Relaxed structures from a DFT study of atomic Br adsorbed on N/Ti-terminated TiN(100)

They can include metastable forms and reference structures, such as a clean host or a free molecule. Learned potentials proposed many of the starting structures, and made any amorphous part.

A slab (BrN48Ti48), relaxed in rev-vdW-DF2 with the first 48 atoms held:
97
Lattice="10.7848 0 0 -4.148 9.9552 0 0 0 22.5" pbc="T T F"
N 0.01 0 6
Ti 2.084 0.415 6
N 4.158 0.83 6
Ti 6.232 1.244 6
N 8.306 1.659 6
Ti -0.405 2.074 6
N 1.669 2.489 6
Ti 3.743 2.904 6
N 5.817 3.318 6
Ti 7.891 3.733 6
N -0.82 4.148 6
Ti 1.254 4.563 6
N 3.328 4.978 6
Ti 5.402 5.392 6
N 7.476 5.807 6
Ti -1.234 6.222 6
N 0.84 6.637 6
Ti 2.914 7.052 6
N 4.988 7.466 6
Ti 7.062 7.881 6
N -1.649 8.296 6
Ti 0.425 8.711 6
N 2.499 9.126 6
Ti 4.573 9.54 6
Ti 0.01 0 8.115
N 2.084 0.415 8.115
Ti 4.158 0.83 8.115
N 6.232 1.244 8.115
Ti 8.306 1.659 8.115
N -0.405 2.074 8.115
Ti 1.669 2.489 8.115
N 3.743 2.904 8.115
Ti 5.817 3.318 8.115
N 7.891 3.733 8.115
Ti -0.82 4.148 8.115
N 1.254 4.563 8.115
Ti 3.328 4.978 8.115
N 5.402 5.392 8.115
Ti 7.476 5.807 8.115
N -1.234 6.222 8.115
Ti 0.84 6.637 8.115
N 2.914 7.052 8.115
Ti 4.988 7.466 8.115
N 7.062 7.881 8.115
Ti -1.649 8.296 8.115
N 0.425 8.711 8.115
Ti 2.499 9.126 8.115
N 4.573 9.54 8.115
N 0.009 0.001 10.243
Ti 2.079 0.411 10.225
N 4.158 0.829 10.247
Ti 6.231 1.272 10.222
N 8.303 1.661 10.247
Ti -0.412 2.069 10.222
N 1.673 2.49 10.244
Ti 3.769 2.913 10.222
Ti 7.865 3.724 10.222
N -0.824 4.147 10.244
Ti 1.262 4.568 10.222
N 3.331 4.976 10.247
Ti 5.403 5.365 10.222
N 7.476 5.807 10.247
Ti -1.23 6.225 10.225
N 0.84 6.636 10.243
Ti 2.911 7.043 10.222
N 4.988 7.463 10.244
Ti 7.063 7.886 10.225
N -1.649 8.296 10.245
Ti 0.423 8.705 10.225
N 2.498 9.13 10.244
Ti 4.575 9.549 10.222
N 5.817 3.318 10.268
Ti 0.007 0.002 12.24
Ti 4.162 0.835 12.244
Ti 8.299 1.664 12.246
Ti 1.667 2.487 12.234
Ti -0.817 4.149 12.233
Ti 3.336 4.973 12.246
Ti 7.472 5.801 12.244
Ti 0.843 6.635 12.24
Ti 4.988 7.469 12.233
Ti -1.65 8.296 12.241
Ti 2.498 9.123 12.234
N 6.233 1.228 12.343
N 3.727 2.899 12.343
N 7.907 3.738 12.343
N 5.401 5.409 12.342
N 2.083 0.416 12.384
N -0.405 2.076 12.382
Ti 5.816 3.319 12.429
N 1.254 4.561 12.382
N -1.234 6.221 12.384
N 2.915 7.053 12.382
N 7.06 7.881 12.384
N 0.426 8.71 12.384
N 4.571 9.539 12.382
Br 5.817 3.32 14.969

A slab (BrN48Ti48), relaxed in rev-vdW-DF2 with the first 48 atoms held:
97
Lattice="10.7848 0 0 -4.148 9.9552 0 0 0 22.5" pbc="T T F"
N 0.01 0 6
Ti 2.084 0.415 6
N 4.158 0.83 6
Ti 6.232 1.244 6
N 8.306 1.659 6
Ti -0.405 2.074 6
N 1.669 2.489 6
Ti 3.743 2.904 6
N 5.817 3.318 6
Ti 7.891 3.733 6
N -0.82 4.148 6
Ti 1.254 4.563 6
N 3.328 4.978 6
Ti 5.402 5.392 6
N 7.476 5.807 6
Ti -1.234 6.222 6
N 0.84 6.637 6
Ti 2.914 7.052 6
N 4.988 7.466 6
Ti 7.062 7.881 6
N -1.649 8.296 6
Ti 0.425 8.711 6
N 2.499 9.126 6
Ti 4.573 9.54 6
Ti 0.01 0 8.115
N 2.084 0.415 8.115
Ti 4.158 0.83 8.115
N 6.232 1.244 8.115
Ti 8.306 1.659 8.115
N -0.405 2.074 8.115
Ti 1.669 2.489 8.115
N 3.743 2.904 8.115
Ti 5.817 3.318 8.115
N 7.891 3.733 8.115
Ti -0.82 4.148 8.115
N 1.254 4.563 8.115
Ti 3.328 4.978 8.115
N 5.402 5.392 8.115
Ti 7.476 5.807 8.115
N -1.234 6.222 8.115
Ti 0.84 6.637 8.115
N 2.914 7.052 8.115
Ti 4.988 7.466 8.115
N 7.062 7.881 8.115
Ti -1.649 8.296 8.115
N 0.425 8.711 8.115
Ti 2.499 9.126 8.115
N 4.573 9.54 8.115
N 0.007 0.002 10.246
Ti 2.076 0.408 10.222
N 4.161 0.831 10.245
Ti 6.258 1.255 10.223
Ti -0.431 2.064 10.222
N 1.666 2.488 10.245
Ti 3.751 2.91 10.222
N 5.82 3.317 10.246
Ti 7.892 3.705 10.223
N -0.82 4.148 10.248
Ti 1.259 4.568 10.225
N 3.329 4.977 10.242
Ti 5.399 5.382 10.222
N 7.477 5.804 10.245
Ti -1.232 6.229 10.225
N 0.839 6.637 10.245
Ti 2.911 7.045 10.225
N 4.987 7.47 10.245
Ti 7.065 7.891 10.222
N -1.65 8.297 10.242
Ti 0.42 8.706 10.225
N 2.499 9.126 10.248
Ti 4.572 9.569 10.222
N 8.306 1.659 10.268
Ti 0.003 0.004 12.246
Ti 4.155 0.829 12.233
Ti 1.672 2.49 12.233
Ti 5.824 3.314 12.246
Ti -0.824 4.142 12.244
Ti 3.331 4.976 12.239
Ti 7.476 5.81 12.233
Ti 0.839 6.637 12.241
Ti 4.988 7.463 12.233
Ti -1.653 8.298 12.239
Ti 2.503 9.132 12.244
N 6.215 1.24 12.343
N -0.389 2.079 12.343
N 7.889 3.75 12.343
N 4.574 9.524 12.342
N 2.084 0.417 12.381
Ti 8.307 1.659 12.43
N 3.743 2.901 12.382
N 1.255 4.561 12.384
N 5.404 5.394 12.382
N -1.236 6.222 12.384
N 2.915 7.052 12.384
N 7.06 7.88 12.381
N 0.424 8.712 12.384
Br 8.307 1.658 14.969
